Relaxed surfaces of ScY2S4 (I4/mmm)

Miller indices refer to the conventional cell with roughly a = 5.4 Å, c = 10.8 Å. A slab's termination, or an adsorbate's site, needn't be the most stable one. Unless it was free, the lattice is the bulk crystal's, which may come from another functional.

A (100) slab (16 S, 4 Sc and 8 Y atoms), relaxed in r2SCAN:
28
Lattice="5.4191 0 0 0 10.8033 0 0 0 23.4287" pbc="T T F"
S 2.71 0 7.443
S 0 2.492 7.556
S 0 8.311 7.556
Y 2.71 2.757 7.723
S 2.71 5.402 7.73
Y 2.71 8.046 7.723
Sc 0 0 8.002
S 2.71 2.785 10.342
Sc 2.71 5.402 10.316
S 2.71 8.018 10.342
S 0 0 10.433
Y 0 2.744 10.362
S 0 5.402 10.383
Y 0 8.06 10.362
S 2.71 0 13.045
S 2.71 5.402 12.996
Sc 0 0 13.113
S 0 2.616 13.087
Y 2.71 2.658 13.066
Y 2.71 8.145 13.066
S 0 8.187 13.087
Sc 2.71 5.402 15.427
S 0 0 15.699
Y 0 2.645 15.705
Y 0 8.159 15.705
S 2.71 2.91 15.872
S 2.71 7.894 15.872
S 0 5.402 15.986

A (100) slab (12 S, 3 Sc and 6 Y atoms), relaxed in RPBE:
21
Lattice="5.4797 0 0 0 10.9002 0 0 0 20.7797" pbc="T T F"
S 0 5.45 7.393
S 2.74 2.938 7.542
S 2.74 7.962 7.542
Y 0 2.663 7.74
Y 0 8.237 7.74
S 0 0 7.75
Sc 2.74 5.45 7.921
Sc 0 0 10.39
S 2.74 0 10.39
Y 2.74 2.647 10.39
S 0 2.655 10.39
S 2.74 5.45 10.39
S 0 8.245 10.39
Y 2.74 8.253 10.39
Sc 2.74 5.45 12.859
S 0 0 13.03
Y 0 2.663 13.039
Y 0 8.237 13.039
S 2.74 2.938 13.238
S 2.74 7.962 13.238
S 0 5.45 13.387

A (100) slab with O added as an adsorbate (1 O, 12 S, 3 Sc and 6 Y atoms), relaxed in RPBE with the first 14 atoms held:
22
Lattice="5.4797 0 0 0 10.9002 0 0 0 20.7797" pbc="T T F"
S 0 5.45 6.143
S 2.74 2.938 6.292
S 2.74 7.962 6.292
S 0 0 6.5
Y 0 2.663 6.49
Y 0 8.237 6.49
Sc 2.74 5.45 6.671
Sc 0 0 9.14
S 2.74 0 9.14
Y 2.74 2.647 9.14
S 0 2.655 9.14
S 2.74 5.45 9.14
S 0 8.245 9.14
Y 2.74 8.253 9.14
O 2.74 3.155 11.125
Y 0 8.084 11.843
S 0 10.838 11.805
S 2.74 7.691 11.919
Sc 2.74 4.771 12.102
S 0 5.174 12.324
Y 0 2.54 12.861
S 2.74 3.072 14.002

A (100) slab with O added as an adsorbate (1 O, 12 S, 3 Sc and 6 Y atoms), relaxed in RPBE with the first 14 atoms held:
22
Lattice="5.4797 0 0 0 10.9002 0 0 0 20.7797" pbc="T T F"
S 0 5.45 6.143
S 2.74 2.938 6.292
S 2.74 7.962 6.292
S 0 0 6.5
Y 0 2.663 6.49
Y 0 8.237 6.49
Sc 2.74 5.45 6.671
Sc 0 0 9.14
S 2.74 0 9.14
Y 2.74 2.647 9.14
S 0 2.655 9.14
S 2.74 5.45 9.14
S 0 8.245 9.14
Y 2.74 8.253 9.14
O 2.395 3.172 11.16
S 0.105 10.819 11.735
Y 0.022 8.077 11.848
S 2.761 7.745 11.913
Sc 2.896 4.981 12.039
S 5.445 5.3 12.08
Y 0.817 2.636 12.471
S 2.517 3.682 14.089

A (100) slab with CO added as an adsorbate (1 C, 1 O, 12 S, 3 Sc and 6 Y atoms), relaxed in RPBE with the first 14 atoms held:
23
Lattice="5.4797 0 0 0 10.9002 0 0 0 20.7797" pbc="T T F"
S 0 5.45 6.143
S 2.74 2.938 6.292
S 2.74 7.962 6.292
S 0 0 6.5
Y 0 2.663 6.49
Y 0 8.237 6.49
Sc 2.74 5.45 6.671
Sc 0 0 9.14
S 2.74 0 9.14
Y 2.74 2.647 9.14
S 0 2.655 9.14
S 2.74 5.45 9.14
S 0 8.245 9.14
Y 2.74 8.253 9.14
Sc 2.729 5.449 11.613
S 0.001 0.031 11.758
Y 0.001 2.676 11.791
Y 0.001 8.253 11.876
S 2.741 2.939 11.978
S 2.741 7.952 11.952
S 0.005 5.438 12.135
C 0.009 8.508 14.424
O 0.014 8.662 15.56

A (100) slab with CO added as an adsorbate (1 C, 1 O, 12 S, 3 Sc and 6 Y atoms), relaxed in RPBE with the first 14 atoms held:
23
Lattice="5.4797 0 0 0 10.9002 0 0 0 20.7797" pbc="T T F"
S 0 5.45 6.143
S 2.74 2.938 6.292
S 2.74 7.962 6.292
S 0 0 6.5
Y 0 2.663 6.49
Y 0 8.237 6.49
Sc 2.74 5.45 6.671
Sc 0 0 9.14
S 2.74 0 9.14
Y 2.74 2.647 9.14
S 0 2.655 9.14
S 2.74 5.45 9.14
S 0 8.245 9.14
Y 2.74 8.253 9.14
Sc 2.739 5.45 11.719
S 0.001 0 11.767
Y 5.479 2.659 11.787
Y 5.479 8.24 11.787
S 2.739 2.893 11.957
S 2.739 8.008 11.957
S 0 5.45 12.1
C 2.741 5.454 14.092
O 2.74 5.458 15.24
